Relaxed point defects in Ca5Co3Si4O16 (P-1)

Each is one defect in a periodic cell, named by the atoms that it adds and removes. Nearby atoms may have rearranged, and its site needn't be the most stable one. Unless it was free, the lattice is the bulk crystal's, which may come from another functional.

One O vacancy (Ca20Co12O63Si16), relaxed in r2SCAN:
111
Lattice="-9.6837 6.4629 -0.001 9.8357 6.4675 0.0074 14.3839 -6.6712 -11.1479" pbc="T T T"
O 8.171 -1.934 -10.657
O 13.051 -1.939 -10.65
O 17.933 -1.936 -10.653
O 13.124 4.53 -10.649
Si 6.787 1.551 -10.153
O 8.409 1.561 -10.171
Si 11.665 1.553 -10.157
O 13.287 1.565 -10.173
Si 16.545 1.555 -10.159
O 18.168 1.567 -10.174
Si 11.589 -4.913 -10.148
O 13.214 -4.901 -10.148
O 10.877 -3.622 -9.435
O 6.184 0.231 -9.382
O 11.065 0.227 -9.396
O 15.948 0.229 -9.396
O 20.819 0.229 -9.385
O 6.08 2.837 -9.423
O 10.956 2.843 -9.438
O 15.839 2.844 -9.439
Ca 7.074 -1.76 -8.627
Ca 11.948 -1.756 -8.622
Ca 7.152 4.713 -8.626
Ca 12.023 4.71 -8.619
Ca 4.671 1.513 -8.017
Ca 9.55 1.516 -8.026
Ca 14.429 1.516 -8.023
Ca 19.296 1.519 -8.014
O 3.703 -0.421 -7.263
O 13.462 -0.429 -7.252
O 8.542 -3.01 -7.208
O 8.543 -0.393 -7.216
O 3.74 3.425 -7.219
O 8.588 3.409 -7.181
O 13.498 3.437 -7.209
O 8.653 6.023 -7.244
Si 9.192 -1.701 -6.46
Si 4.41 4.732 -6.486
Si 9.271 4.722 -6.461
Si 14.169 4.745 -6.482
O 5.962 -1.726 -6.439
O 10.825 -1.709 -6.42
O 6.039 4.71 -6.435
O 10.903 4.706 -6.421
O 1.131 1.498 -6.165
O 10.892 1.498 -6.159
O 15.776 1.499 -6.157
Co 7.19 -3.321 -5.583
Co 2.372 -0.086 -5.585
Co 12.107 -0.109 -5.589
Co 7.192 -0.007 -5.607
Co 7.234 3.044 -5.608
Co 2.402 3.116 -5.586
Co 12.146 3.134 -5.587
Co 7.304 6.35 -5.579
O 8.428 -1.691 -4.999
O 3.648 4.753 -5.019
O 8.509 4.753 -4.999
O 13.408 4.767 -5.015
O 3.655 1.521 -4.801
Si 5.317 1.505 -4.822
O 3.696 7.993 -4.752
Si 0.374 1.518 -4.695
O 8.503 1.528 -4.749
Si 10.135 1.518 -4.691
Si 5.326 7.982 -4.693
O 8.58 7.999 -4.74
O 5.907 0.218 -3.951
O 1.051 2.824 -3.967
O 5.938 2.815 -4.003
O 10.799 2.826 -3.96
O 5.992 9.29 -3.96
O 1.079 6.681 -3.921
O 5.955 6.68 -3.923
O 10.848 6.686 -3.921
Ca -4.765 4.748 -3.156
Ca 4.995 4.729 -3.154
Ca 0.103 4.74 -3.149
Ca 9.866 4.746 -3.145
Ca 2.528 1.548 -2.559
Ca 7.377 1.548 -2.55
Ca 2.586 8.013 -2.546
Ca 7.461 8.015 -2.543
O -6.285 6.028 -1.78
O -1.412 6.029 -1.771
O 3.472 6.029 -1.776
O 8.351 6.033 -1.768
O -1.298 3.411 -1.728
O 3.582 3.414 -1.733
O 8.459 3.415 -1.727
O 3.658 9.881 -1.729
O -3.63 4.689 -0.997
Si -2.007 4.702 -1.01
O 1.251 4.691 -0.992
Si 2.874 4.705 -1.014
O 6.13 4.693 -0.997
Si 7.752 4.706 -1.009
O 1.327 11.162 -0.992
Si 2.95 11.171 -1.01
O 1.414 1.729 -0.512
O -3.394 8.193 -0.517
O 1.486 8.194 -0.518
O 6.377 8.195 -0.505
Co 0.04 3.232 -0.007
Co 4.92 3.233 -0.011
Ca -4.802 6.463 -0.015
Ca 0.076 6.465 -0.012
Ca 4.959 6.467 -0.013
Ca 9.835 6.468 -0.003
Co 0.114 9.698 -0.011
Co 4.997 9.698 -0.007
